Relaxed point defects in La2ZnTe2O2 (P-4m2)

Each is one defect in a periodic cell, named by the atoms that it adds and removes. Nearby atoms may have rearranged, and its site needn't be the most stable one. Unless it was free, the lattice is the bulk crystal's, which may come from another functional.

La in place of one Te atom (La17O16Te15Zn8, charge -4, atomic moments summing to 0.4 μB), loosely relaxed in r2SCAN:
56
Lattice="-8.3613 -8.3613 0 8.3613 -8.3613 0 0 -8.3613 9.4994" pbc="T T T"
O -2.169 -6.27 0.043
O 1.974 -14.632 0.058
O 4.069 -12.516 0.067
O -4.293 -8.387 0.067
La -0.075 -10.436 1.148
La -0.057 -6.271 1.148
La 4.043 -6.271 1.112
La -0.075 -2.107 1.149
La -0.098 -14.632 1.18
La -4.304 -10.479 1.174
La 4.057 -10.425 1.176
La -4.287 -6.271 1.2
Te -2.186 -16.815 2.775
Te -2.185 -12.441 2.77
Te 2.016 -16.753 3.032
Te -6.353 -12.572 2.976
Te 2.018 -12.505 3.034
Te 2.011 -8.322 2.98
Te 6.208 -12.547 3.101
Te -2.155 -8.346 3.101
Zn 4.063 -16.761 4.686
Zn 4.067 -12.503 4.688
Zn 0.045 -8.299 4.651
Zn 0.046 -4.246 4.65
La -2.093 -14.634 4.956
Zn -1.958 -17.5 5.446
Zn 0.5 -15.993 5.367
Zn 0.493 -13.258 5.366
Zn -1.965 -11.765 5.445
Te 3.973 -14.634 6.279
Te -0.148 -6.274 6.339
Te 0.046 -19.035 6.417
Te 4.104 -10.515 6.37
Te -4.257 -10.391 6.369
Te 0.048 -10.235 6.419
Te -4.499 -14.634 6.698
La -2.181 -20.893 8.306
La 2.003 -20.92 8.346
La 1.99 -16.752 8.268
La -6.358 -16.706 8.347
La 6.18 -16.734 8.307
La 1.989 -12.514 8.269
La -2.223 -16.723 8.365
La -2.223 -12.541 8.364
O -0.094 -16.72 9.43
O 4.047 -16.704 9.437
O 1.965 -14.633 9.364
O 6.167 -14.633 9.425
O 4.046 -12.561 9.435
O -0.094 -12.545 9.43
O -0.083 -20.918 9.485
O -2.185 -18.829 9.476
O 1.998 -18.803 9.466
O 6.176 -18.798 9.478
O 8.278 -16.709 9.486
O 1.997 -10.464 9.466

La in place of one Zn atom (La17O16Te16Zn7, charge +1), relaxed in r2SCAN:
56
Lattice="-8.3613 -8.3613 0 8.3613 -8.3613 0 0 -8.3613 9.4994" pbc="T T T"
O -0.002 -12.57 0.021
O 4.176 -12.54 0.003
O -2.074 -10.471 0.006
O 2.075 -10.467 0.018
O -0.005 -8.361 0.04
O -2.076 -6.253 0.007
O 2.075 -6.258 0.017
O -0.003 -4.153 0.022
O 4.181 -4.181 0.001
La -0.002 -14.637 1.104
La -0.005 -2.086 1.107
La -4.145 -10.46 1.158
La -0.004 -10.475 1.196
La 4.146 -10.462 1.172
La -4.147 -6.262 1.159
La 4.146 -6.257 1.172
La -0.003 -6.248 1.197
Te -2.287 -16.724 2.894
Te 2.295 -16.722 2.869
Te -2.092 -12.568 3.122
Te 2.081 -12.574 3.125
Te -6.279 -12.491 3.126
Te 6.265 -12.5 3.125
Te -2.069 -8.362 3.104
Te 2.065 -8.362 3.106
Zn -4.181 -12.548 4.745
Zn 4.178 -12.545 4.746
Zn -0.008 -12.437 4.713
Zn 0.002 -8.358 4.746
Zn -0.008 -4.282 4.713
La 0.018 -16.707 4.764
Zn -4.088 -8.363 4.758
Zn 4.089 -8.363 4.761
Te -4.135 -14.643 6.369
Te 4.141 -14.645 6.369
Te -4.22 -10.446 6.366
Te -0.007 -10.424 6.384
Te 4.221 -10.449 6.366
Te -0.01 -6.295 6.391
Te -0.006 -19.04 6.594
Te -0.008 -14.402 6.6
La -2.103 -20.939 8.33
La 2.102 -20.938 8.331
La -6.247 -16.724 8.293
La 6.244 -16.723 8.299
La -2.106 -12.505 8.335
La 2.104 -12.507 8.336
La -2.089 -16.723 8.384
La 2.09 -16.726 8.39
O -0.003 -8.362 9.444
O -6.253 -18.799 9.485
O 6.251 -18.798 9.486
O -4.151 -16.722 9.468
O 4.145 -16.721 9.486
O -6.253 -14.646 9.482
O 6.251 -14.647 9.484

Zn in place of one O atom (La16O15Te16Zn9, charge +2), loosely relaxed in r2SCAN:
56
Lattice="-8.3613 -8.3613 0 8.3613 -8.3613 0 0 -8.3613 9.4994" pbc="T T T"
O -4.161 -12.569 0.034
O -2.076 -10.469 0.02
O 2.116 -10.368 0.023
O 6.287 -10.438 0.018
O -0.009 -8.358 0.02
O 4.2 -8.337 0.033
O -2.108 -6.272 0.022
O 2.087 -6.273 0.046
O -0.008 -4.187 0.02
O 2.117 -2.177 0.021
O -2.053 -14.634 0.086
La -4.123 -6.271 1.126
La -4.149 -10.49 1.227
La 0.004 -10.465 1.188
La 4.213 -10.416 1.226
La -0.008 -6.273 1.216
La 4.17 -6.273 1.235
La 0.006 -2.077 1.183
La -0.189 -14.631 1.465
Te 2.085 -16.683 3.055
Te 2.085 -12.566 3.056
Te -6.268 -12.525 3.143
Te 6.232 -12.526 3.077
Te -2.128 -8.367 3.08
Te 2.094 -8.375 3.146
Te -2.111 -16.733 3.197
Te -2.114 -12.517 3.197
Zn -0.023 -20.779 4.676
Zn 4.149 -16.651 4.707
Zn 0.047 -12.581 4.748
Zn 4.152 -12.612 4.708
Zn -0.023 -8.485 4.677
Zn -4.218 -16.695 4.815
Zn 0.05 -16.689 4.75
Zn -4.221 -12.569 4.814
Te -0.236 -6.272 6.181
Te 4.269 -10.521 6.331
Te -4.092 -10.385 6.332
Te -0.002 -18.777 6.376
Te -0.036 -14.635 6.399
Te 4.133 -14.634 6.397
Te -0.012 -10.493 6.37
Te -4.279 -14.632 6.479
La 2.217 -20.515 8.162
La -6.139 -17.113 8.163
La -2.071 -16.741 8.328
La 2.1 -16.649 8.335
La 2.1 -12.621 8.335
La -2.07 -12.527 8.328
Zn 1.029 -22.997 8.42
La -2.076 -20.915 8.356
La 6.286 -16.715 8.356
O 0.042 -20.94 9.488
O 4.142 -20.887 9.472
O -8.318 -16.683 9.483
O -4.218 -16.741 9.477

Zn in place of one O atom (La16O15Te16Zn9, charge +4), loosely relaxed in r2SCAN:
56
Lattice="-8.3613 -8.3613 0 8.3613 -8.3613 0 0 -8.3613 9.4994" pbc="T T T"
O 0.097 -16.632 0.058
O -2.086 -14.632 0.102
O 0.099 -12.631 0.06
O 4.088 -12.625 0.055
O -4.172 -12.544 0.089
O -6.27 -10.48 0.05
O -2.085 -10.455 0.084
O 6.277 -10.451 0.08
O 2.094 -10.42 0.06
O -0.007 -8.359 0.094
O 4.187 -8.359 0.092
O -4.27 -8.274 0.06
O -2.088 -6.272 0.101
O 2.094 -6.272 0.122
O -0.008 -4.182 0.09
La -0.009 -10.453 1.247
La 4.193 -10.455 1.246
La -4.174 -10.447 1.24
La -0.009 -2.089 1.245
La 0.004 -6.27 1.263
La 4.18 -6.271 1.263
La -0.182 -14.631 1.378
La -3.997 -6.268 1.369
Te 2.098 -16.678 3.123
Te 2.096 -12.577 3.12
Te -2.072 -16.739 3.194
Te -2.07 -12.515 3.189
Te 6.255 -12.515 3.184
Te -2.106 -8.378 3.185
Te -6.273 -12.478 3.284
Te 2.086 -8.416 3.281
Zn 0.059 -16.672 4.802
Zn 4.139 -16.669 4.805
Zn -6.282 -14.63 4.816
Zn 0.058 -12.586 4.802
Zn 4.14 -12.587 4.804
Zn -0.14 -20.759 4.853
Zn -4.045 -16.867 4.855
Zn -4.04 -12.406 4.853
Zn -0.138 -8.509 4.855
Te 0.001 -6.273 6.445
Te -0.019 -18.753 6.479
Te -4.191 -14.635 6.459
Te -0.022 -14.632 6.463
Te 4.199 -14.631 6.469
Te -0.028 -10.515 6.488
Te 4.208 -10.516 6.481
Te -4.159 -10.396 6.474
La 2.087 -20.658 8.281
La -6.272 -16.956 8.283
La -2.095 -20.895 8.404
La -2.079 -16.731 8.406
La 2.094 -16.668 8.385
La 6.264 -16.728 8.405
La 2.095 -12.599 8.385
La -2.081 -12.536 8.405

Zn in place of one O atom (La16O15Te16Zn9, charge -2), loosely relaxed in r2SCAN:
56
Lattice="-8.3613 -8.3613 0 8.3613 -8.3613 0 0 -8.3613 9.4994" pbc="T T T"
O -4.152 -12.597 0.033
O 4.21 -12.49 0.031
La 0.149 -14.455 1.096
La -4.145 -10.451 1.137
La -0.025 -10.399 1.092
La 4.186 -10.423 1.142
La -4.144 -6.274 1.138
La -0.026 -6.326 1.096
La 4.185 -6.302 1.144
La 0.149 -2.27 1.098
Zn -1.441 -16.723 1.764
Te 1.889 -8.363 2.716
Te -1.989 -12.582 3.045
Te 6.371 -12.502 3.048
Te -2.212 -8.363 3.028
Te 1.832 -16.718 3.06
Te -6.207 -12.599 3.109
Te 2.156 -12.48 3.109
Te -2.921 -16.72 3.786
Zn -4.301 -8.364 4.592
Zn -0.347 -16.722 4.665
Zn -8.311 -12.579 4.742
Zn -4.063 -12.542 4.692
Zn 0.05 -12.505 4.74
Zn 4.297 -12.545 4.693
Zn 1.144 -8.363 5.211
Zn 3.468 -8.361 5.505
Te -0.007 -18.807 6.324
Te 4.195 -14.667 6.302
Te -0.009 -14.637 6.324
Te -4.17 -10.423 6.303
Te 0.005 -10.477 6.427
Te 0.006 -6.25 6.426
Te -4.11 -14.395 6.545
Te 4.252 -10.693 6.544
La 2.159 -20.852 8.247
La -6.19 -16.723 8.236
La -2.13 -16.723 8.223
La 2.11 -16.724 8.244
La 6.26 -16.723 8.202
La 2.158 -12.596 8.249
La -2.078 -20.933 8.295
La -2.076 -12.515 8.295
O -0.055 -16.723 9.321
O 0.048 -20.828 9.409
O -2.104 -18.811 9.444
O 2.125 -18.781 9.403
O 4.233 -16.723 9.433
O 2.124 -14.668 9.405
O -2.104 -14.637 9.445
O 0.048 -12.62 9.411
O -2.038 -22.988 9.456
O -4.175 -16.723 9.467
O -6.21 -14.577 9.457
O -2.037 -10.46 9.457
O 2.151 -10.509 9.457

Zn in place of one O atom (La16O15Te16Zn9, charge +3, atomic moments summing to 0.3 μB), relaxed in r2SCAN:
56
Lattice="-8.3613 -8.3613 0 8.3613 -8.3613 0 0 -8.3613 9.4994" pbc="T T T"
O 0.044 -16.684 0.062
O -2.077 -14.632 0.066
O 0.045 -12.578 0.062
O 4.136 -12.579 0.06
O -4.173 -12.543 0.088
O -6.267 -10.475 0.086
O -2.085 -10.452 0.078
O 6.275 -10.451 0.078
O 2.094 -10.427 0.085
O -0.005 -8.358 0.092
O 4.188 -8.358 0.088
O -4.224 -8.323 0.06
O -2.095 -6.271 0.076
O 2.094 -6.27 0.122
O -0.005 -4.183 0.093
La -0.015 -10.457 1.248
La 4.198 -10.455 1.247
La -4.163 -10.447 1.246
La -0.014 -6.271 1.248
La 4.201 -6.27 1.245
La -0.017 -2.083 1.247
La -0.095 -14.631 1.3
La -4.074 -6.271 1.306
Te 2.092 -16.714 3.141
Te 2.09 -12.546 3.14
Te -2.063 -16.72 3.178
Te -2.063 -12.538 3.177
Te 6.236 -12.523 3.175
Te -2.122 -8.373 3.179
Te -6.271 -12.493 3.288
Te 2.09 -8.407 3.287
Zn -0.153 -20.751 4.837
Zn -4.029 -16.869 4.845
Zn 0.042 -16.689 4.81
Zn 4.14 -16.693 4.816
Zn -6.27 -14.633 4.847
Zn 0.041 -12.568 4.809
Zn 4.139 -12.569 4.814
Zn -4.029 -12.397 4.845
Zn -0.149 -8.511 4.841
Te -4.155 -14.633 6.434
Te -0.027 -6.27 6.419
Te -0.006 -18.768 6.486
Te -0.024 -14.631 6.465
Te 4.207 -14.632 6.467
Te -0.005 -10.495 6.49
Te 4.187 -10.495 6.489
Te -4.171 -10.411 6.489
La -2.093 -20.888 8.4
La 2.095 -20.746 8.354
La -6.266 -16.878 8.355
La -2.079 -16.736 8.403
La 2.094 -16.685 8.4
La 6.267 -16.737 8.4
La 2.094 -12.579 8.401
La -2.079 -12.528 8.404

Zn in place of one O atom (La16O15Te16Zn9, charge -1, atomic moments summing to 0.4 μB), loosely relaxed in r2SCAN:
56
Lattice="-8.3613 -8.3613 0 8.3613 -8.3613 0 0 -8.3613 9.4994" pbc="T T T"
O -4.159 -12.588 0.031
O 4.204 -12.498 0.028
La 0.154 -14.417 1.144
La -4.142 -10.441 1.131
La -0.026 -10.388 1.1
La 4.171 -10.437 1.143
La -4.141 -6.283 1.13
La -0.026 -6.337 1.1
La 4.171 -6.289 1.143
La 0.153 -2.307 1.146
Zn -1.461 -16.723 1.673
Te 1.92 -8.362 2.72
Te -2.202 -8.361 3.01
Te 1.857 -16.721 3.062
Te -6.218 -12.603 3.113
Te -2.016 -12.554 3.066
Te 2.146 -12.479 3.113
Te 6.346 -12.527 3.069
Te -2.807 -16.725 3.763
Zn -4.267 -8.363 4.591
Zn -0.267 -16.722 4.71
Zn 4.267 -12.553 4.707
Zn -4.094 -12.531 4.704
Zn 0.044 -12.502 4.741
Zn 0.044 -4.22 4.743
Zn 1.105 -8.363 5.209
Zn 3.449 -8.362 5.383
Te 0.006 -18.823 6.338
Te 4.188 -14.666 6.308
Te 0.004 -14.621 6.337
Te -4.175 -10.422 6.308
Te -0.004 -10.471 6.431
Te -0.004 -6.255 6.428
Te -4.114 -14.407 6.535
Te 4.246 -10.68 6.537
La 2.151 -20.857 8.246
La -6.163 -16.724 8.202
La -2.107 -16.724 8.207
La 2.108 -16.724 8.243
La 6.231 -16.723 8.18
La 2.151 -12.591 8.248
La -2.079 -20.933 8.303
La -2.078 -12.515 8.303
O -0.045 -16.724 9.325
O 0.047 -20.835 9.439
O -2.101 -18.811 9.44
O 2.125 -18.788 9.406
O -4.176 -16.723 9.419
O 4.245 -16.724 9.421
O 2.125 -14.661 9.407
O -2.101 -14.637 9.44
O 0.047 -12.613 9.44
O -2.029 -22.998 9.477
O -6.243 -14.605 9.469
O 2.117 -10.481 9.47
O -2.029 -10.449 9.478

Zn in place of one Te atom (La16O16Te15Zn9, charge +2), relaxed in r2SCAN:
56
Lattice="-8.3613 -8.3613 0 8.3613 -8.3613 0 0 -8.3613 9.4994" pbc="T T T"
O -2.094 -14.635 0.025
O -4.188 -12.541 0.031
O 0.009 -12.541 0
O 4.186 -12.535 0.02
O -2.093 -10.472 0.043
O 2.098 -10.465 0.026
O -6.265 -10.447 0.024
O 6.267 -10.439 0.043
O -4.173 -8.375 0.019
O 4.171 -8.37 0.032
La 0.027 -14.636 1.158
La 0.007 -10.461 1.202
La 4.171 -10.462 1.22
La -4.191 -10.448 1.216
La -4.159 -6.276 1.177
La -0.012 -6.276 1.18
La 4.154 -6.275 1.183
La 0.004 -2.087 1.198
Te 2.078 -16.682 3.14
Te 2.077 -12.581 3.141
Te -6.293 -12.537 3.119
Te 6.264 -12.532 3.133
Te -2.094 -8.377 3.135
Te 2.075 -8.362 3.119
Te -2.08 -16.716 3.155
Te -2.081 -12.557 3.152
Zn -4.238 -12.446 4.726
Zn 4.125 -8.465 4.729
Zn -0.011 -20.894 4.758
Zn 0.056 -16.744 4.762
Zn 4.182 -16.717 4.757
Zn 4.182 -12.553 4.759
Zn 0.057 -12.528 4.764
Zn -0.006 -8.375 4.756
Zn -1.351 -14.63 5.196
Te -3.967 -14.637 6.287
Te -0.004 -18.759 6.4
Te 4.051 -14.637 6.394
Te 0 -10.512 6.401
Te 4.177 -10.467 6.405
Te -4.188 -10.446 6.4
Te 0.05 -6.275 6.388
La -2.097 -20.919 8.342
La 2.101 -20.895 8.332
La -6.259 -16.739 8.336
La 6.262 -16.713 8.347
La -2.1 -16.785 8.36
La 2.111 -16.768 8.357
La -2.102 -12.488 8.361
La 2.111 -12.505 8.357
O -2.064 -14.636 9.442
O -8.352 -16.729 9.498
O 0 -16.726 9.478
O -6.235 -14.635 9.469
O 2.059 -14.636 9.464
O -0.001 -12.546 9.478

Zn in place of one Te atom (La16O16Te15Zn9, charge -2), loosely relaxed in r2SCAN:
56
Lattice="-8.3613 -8.3613 0 8.3613 -8.3613 0 0 -8.3613 9.4994" pbc="T T T"
O -0.003 -16.693 0.036
O -0.002 -12.571 0.04
O 2.081 -10.473 0.003
O -6.28 -10.433 -0.001
O 2.098 -6.272 0.041
O -0.003 -8.409 0.086
O -0.004 -4.133 0.084
La 4.18 -10.459 1.138
La -4.181 -10.445 1.14
La -4.175 -6.272 1.127
La 0 -6.271 1.146
La 4.178 -6.271 1.145
La -0.003 -14.634 1.217
La -0.002 -10.488 1.22
La 0 -2.049 1.216
Te 2.1 -12.504 3.047
Te -2.112 -16.75 3.055
Te 2.101 -16.748 3.05
Te -6.266 -12.541 3.127
Te -2.108 -12.508 3.054
Te 6.257 -12.544 3.122
Te -2.107 -8.352 3.124
Te 2.093 -8.361 3.13
Zn 4.13 -16.735 4.71
Zn -4.139 -12.532 4.713
Zn 4.132 -12.532 4.708
Zn 4.221 -8.374 4.713
Zn -0.004 -20.856 4.757
Zn -0.027 -16.109 4.802
Zn -0.02 -13.144 4.805
Zn -0.007 -8.402 4.763
Te -3.998 -14.636 6.346
Te 3.978 -14.634 6.34
Te -0.011 -6.268 6.346
Te 4.179 -10.454 6.367
Te -4.184 -10.45 6.37
Te 0.002 -18.899 6.451
Te 0.002 -10.368 6.454
Zn 0.091 -14.629 6.68
La -2.076 -20.9 8.313
La 2.074 -20.899 8.31
La -6.286 -16.727 8.309
La -2.014 -16.744 8.297
La 2.025 -16.739 8.314
La 6.284 -16.725 8.312
La -2.014 -12.519 8.296
La 2.026 -12.526 8.312
O -4.148 -16.728 9.439
O 4.155 -16.728 9.441
O -4.146 -12.539 9.439
O 4.156 -12.536 9.443
O -2.079 -18.825 9.497
O -6.267 -14.633 9.46
O -2.076 -14.636 9.497
O 6.274 -14.633 9.468
O -2.078 -10.442 9.493

Zn in place of one Te atom (La16O16Te15Zn9, charge +1, atomic moments summing to 0.5 μB), loosely relaxed in r2SCAN:
56
Lattice="-8.3613 -8.3613 0 8.3613 -8.3613 0 0 -8.3613 9.4994" pbc="T T T"
O 0.007 -16.72 0.007
O 0.008 -12.551 0.01
O 4.191 -12.54 0.023
O -2.099 -10.471 0.024
O 2.096 -10.466 0.019
O -6.267 -10.445 0.015
O 6.262 -10.44 0.021
O -4.17 -8.371 0.019
O 6.263 -6.275 0.006
La -0.014 -6.276 1.149
La 0.007 -14.637 1.19
La -4.188 -10.453 1.211
La -0.002 -10.468 1.197
La 4.177 -10.455 1.213
La -4.161 -6.277 1.177
La 4.156 -6.275 1.16
La -0.003 -2.08 1.194
Te -2.092 -16.754 3.09
Te -6.291 -12.551 3.103
Te -2.091 -12.511 3.091
Te 6.263 -12.548 3.125
Te -2.1 -8.36 3.125
Te 2.073 -8.353 3.102
Te 2.026 -16.706 3.17
Te 2.023 -12.556 3.175
Zn 4.155 -16.716 4.736
Zn 4.155 -12.555 4.737
Zn -4.191 -12.478 4.69
Zn -0.003 -8.357 4.743
Zn 4.172 -8.428 4.689
Zn -0.002 -4.193 4.746
Zn -0.044 -16.756 4.86
Zn -0.046 -12.515 4.863
Zn -1.049 -14.634 5.649
Te -3.909 -14.635 6.282
Te 0 -18.864 6.424
Te 4.058 -14.638 6.381
Te -4.173 -10.457 6.378
Te 4.184 -10.45 6.377
Te 0.001 -10.411 6.42
Te 0.048 -6.277 6.387
La -2.092 -20.918 8.332
La 2.098 -20.902 8.338
La -2.097 -16.79 8.333
La 2.1 -16.776 8.327
La -6.263 -16.731 8.338
La 6.269 -16.716 8.332
La -2.098 -12.484 8.334
La 2.099 -12.498 8.327
O -2.067 -14.637 9.427
O 2.051 -14.636 9.431
O -0.003 -16.729 9.458
O 4.158 -16.732 9.495
O -6.239 -14.636 9.489
O -0.004 -12.544 9.459
O 4.158 -12.539 9.496

Zn in place of one Te atom (La16O16Te15Zn9, charge -1, atomic moments summing to 0.5 μB), relaxed in r2SCAN:
56
Lattice="-8.3613 -8.3613 0 8.3613 -8.3613 0 0 -8.3613 9.4994" pbc="T T T"
O -0.004 -16.716 0.001
O -0.003 -12.548 0.002
O -2.082 -10.462 0.011
O 2.083 -10.469 0.015
O -6.279 -10.436 0.014
O 6.279 -10.443 0.009
O -2.077 -6.272 0.014
O -0.003 -8.394 0.095
O 2.092 -6.272 0.055
O -0.002 -4.148 0.094
La -0.001 -14.633 1.145
La -4.189 -6.273 1.141
La -0.003 -10.482 1.225
La 4.18 -10.457 1.161
La -4.183 -10.446 1.161
La 0 -6.271 1.194
La 4.189 -6.273 1.158
La -0.003 -2.06 1.223
Te -2.109 -16.724 3.059
Te 2.096 -16.723 3.056
Te -6.257 -12.536 3.149
Te -2.106 -12.528 3.061
Te 2.1 -12.53 3.054
Te 6.248 -12.541 3.143
Te -2.113 -8.359 3.145
Te 2.102 -8.366 3.15
Zn -0.015 -15.992 4.607
Zn -0.008 -13.262 4.608
Zn -4.14 -16.743 4.736
Zn 4.131 -16.742 4.732
Zn -4.139 -12.519 4.739
Zn 4.134 -12.519 4.734
Zn -0.003 -20.818 4.769
Zn -0.004 -8.447 4.775
Te 3.963 -14.633 6.346
Te -0.008 -6.27 6.345
Te -0.005 -18.757 6.383
Te -3.986 -14.634 6.352
Te -0.002 -10.508 6.389
Te 4.179 -10.454 6.389
Te -4.182 -10.447 6.387
Zn 0.109 -14.629 6.648
La -2.082 -20.886 8.304
La 2.079 -20.885 8.3
La -6.283 -16.742 8.301
La -2.039 -16.743 8.342
La 6.279 -16.741 8.304
La -2.038 -12.523 8.341
La 2.043 -16.74 8.353
La 2.046 -12.525 8.354
O -6.265 -14.632 9.442
O 6.271 -14.633 9.449
O -4.167 -16.731 9.457
O 4.17 -16.732 9.466
O -4.167 -12.535 9.458
O 4.172 -12.533 9.469

Zn in place of one La atom (La15O16Te16Zn9, charge -1), relaxed in r2SCAN:
56
Lattice="-8.3613 -8.3613 0 8.3613 -8.3613 0 0 -8.3613 9.4994" pbc="T T T"
O -4.17 -12.54 0.026
O 4.176 -12.544 0.029
O -2.082 -10.456 0.029
O 2.092 -10.455 0.035
O 6.282 -10.45 0.032
O -6.271 -10.45 0.032
O -4.184 -8.361 0.028
O 4.19 -8.363 0.028
O 0.002 -8.373 0.053
O -2.092 -6.273 0.054
O 2.105 -6.273 0.054
O 0.003 -4.17 0.056
Zn 0.005 -14.63 0.184
La -4.181 -10.45 1.217
La 0.001 -10.528 1.191
La 4.184 -10.452 1.217
La -4.268 -6.273 1.194
La 0.002 -6.273 1.227
La 4.273 -6.272 1.194
La 0.004 -2.016 1.193
Te -2.113 -16.701 3.12
Te 2.118 -16.698 3.127
Te -2.106 -12.559 3.118
Te 2.116 -12.556 3.125
Te -6.265 -12.536 3.145
Te 6.274 -12.535 3.149
Te -2.085 -8.369 3.149
Te 2.094 -8.373 3.146
Zn 0 -16.672 4.693
Zn 0.001 -12.597 4.697
Zn 0.011 -20.867 4.761
Zn -4.145 -16.744 4.756
Zn 4.159 -16.748 4.759
Zn -4.138 -12.518 4.754
Zn 4.157 -12.519 4.76
Zn 0.008 -8.396 4.766
Te 0.002 -18.775 6.382
Te -4.165 -14.633 6.398
Te 0.002 -14.636 6.415
Te 4.177 -14.637 6.397
Te -4.175 -10.455 6.432
Te 0 -10.494 6.385
Te 4.186 -10.45 6.431
Te 0.002 -6.269 6.384
La -2.1 -20.885 8.309
La 2.111 -20.886 8.307
La -6.254 -16.741 8.31
La 6.263 -16.739 8.312
La -2.081 -16.713 8.372
La 2.09 -16.714 8.373
La -2.08 -12.554 8.374
La 2.09 -12.553 8.374
O 0.006 -20.928 9.428
O -6.299 -14.632 9.432
O 6.31 -14.633 9.434
O 0.006 -8.335 9.429

One interstitial Zn atom (La32O32Te32Zn17, charge +2), relaxed in r2SCAN:
113
Lattice="8.3613 8.3613 -9.4994 8.3613 -8.3613 -9.4994 -8.3613 8.3613 -9.4994" pbc="T T T"
Te 6.242 8.358 -25.421
Zn 8.185 8.183 -23.743
Te 8.358 6.232 -22.081
Te 4.184 6.271 -22.124
Te 4.207 10.452 -22.123
La 2.091 4.183 -20.178
La 6.271 4.178 -20.181
La 10.452 4.172 -20.162
La 6.262 8.344 -20.16
La 2.091 8.358 -20.175
La 2.091 12.547 -20.174
O 0.002 0.002 -18.99
O 4.179 0.002 -18.991
O 12.544 0 -18.995
O 2.091 2.091 -18.968
O 6.268 2.091 -19.001
O 10.452 2.09 -18.996
O 0.002 4.181 -18.989
O 4.179 4.181 -18.99
O 8.36 4.182 -18.996
O 2.091 6.263 -18.976
O 6.272 6.273 -19.001
O 4.184 8.361 -19.001
O 2.091 10.452 -19.001
La -0.023 2.091 -17.85
La 4.203 2.091 -17.849
La 8.371 2.09 -17.825
La 12.533 2.091 -17.824
La -0.019 6.284 -17.837
La 4.201 6.284 -17.837
La 8.365 6.273 -17.811
La -0.004 10.452 -17.824
La 4.186 10.452 -17.825
La -0.02 14.621 -17.838
Te 6.301 -0.004 -15.923
Te 10.452 0.004 -15.896
Te -2.12 4.184 -15.921
Te 6.301 4.184 -15.922
Te 10.452 4.177 -15.896
Te 2.091 8.341 -15.884
Te -2.09 8.364 -15.885
Te 6.273 8.364 -15.885
Te -2.091 12.541 -15.885
Te 2.092 12.562 -15.886
Te 2.091 -0.066 -15.794
Te 2.091 4.246 -15.793
Zn 2.093 2.09 -14.278
Zn -0.005 8.392 -14.257
Zn 4.188 8.392 -14.256
Zn -0.005 12.513 -14.258
Zn 4.188 12.514 -14.257
Zn 4.358 -0.179 -14.244
Zn 8.39 -0.003 -14.242
Zn 12.514 -0.003 -14.242
Zn 8.389 4.186 -14.241
Zn 12.514 4.186 -14.241
Zn -0.176 4.361 -14.243
Zn 4.358 4.361 -14.243
Te -0.041 2.091 -12.714
Te 4.225 2.091 -12.713
Te 4.186 -2.129 -12.581
Te 8.359 -2.091 -12.624
Te 8.339 2.091 -12.623
Te -4.177 6.273 -12.624
Te -0.003 6.311 -12.581
Te 4.185 6.312 -12.581
Te 8.358 6.273 -12.624
Te -4.183 10.454 -12.611
Te 0.005 10.453 -12.611
Te 4.177 10.453 -12.611
La 6.272 -4.184 -10.682
La 6.281 -0.018 -10.66
La -2.1 4.199 -10.661
La 6.281 4.2 -10.661
La -6.271 8.361 -10.68
La -2.09 8.366 -10.682
La 2.091 8.372 -10.663
La 6.272 8.367 -10.681
La 2.092 -0.021 -10.643
La 2.092 4.202 -10.644
O 6.274 -6.27 -9.501
O 4.183 -4.179 -9.495
O 2.091 -2.087 -9.497
O 6.271 -2.089 -9.501
O 0.002 0.003 -9.508
O 4.181 0.002 -9.507
O 8.359 -0.001 -9.502
O -2.079 2.091 -9.526
O 2.091 2.091 -9.527
O 6.261 2.09 -9.526
O -4.177 4.183 -9.502
O 0.002 4.178 -9.51
O 4.181 4.18 -9.507
O 8.359 4.183 -9.502
O -6.271 6.28 -9.477
O -2.089 6.27 -9.502
O 2.092 6.268 -9.499
O 6.271 6.271 -9.501
O -0.001 8.361 -9.497
La 4.178 -2.088 -8.309
La -0.001 2.091 -8.313
La 4.183 2.091 -8.313
La -4.16 6.26 -8.339
La 0.006 6.267 -8.313
La 4.177 6.27 -8.31
Te 2.092 0.004 -6.395
Te -2.089 4.179 -6.385
Te 2.092 4.174 -6.398
Zn 0.011 0.012 -4.748
Zn 4.172 0.013 -4.748
Zn 0.013 4.173 -4.75
Zn 4.171 4.172 -4.749
Te 0.002 2.092 -3.112
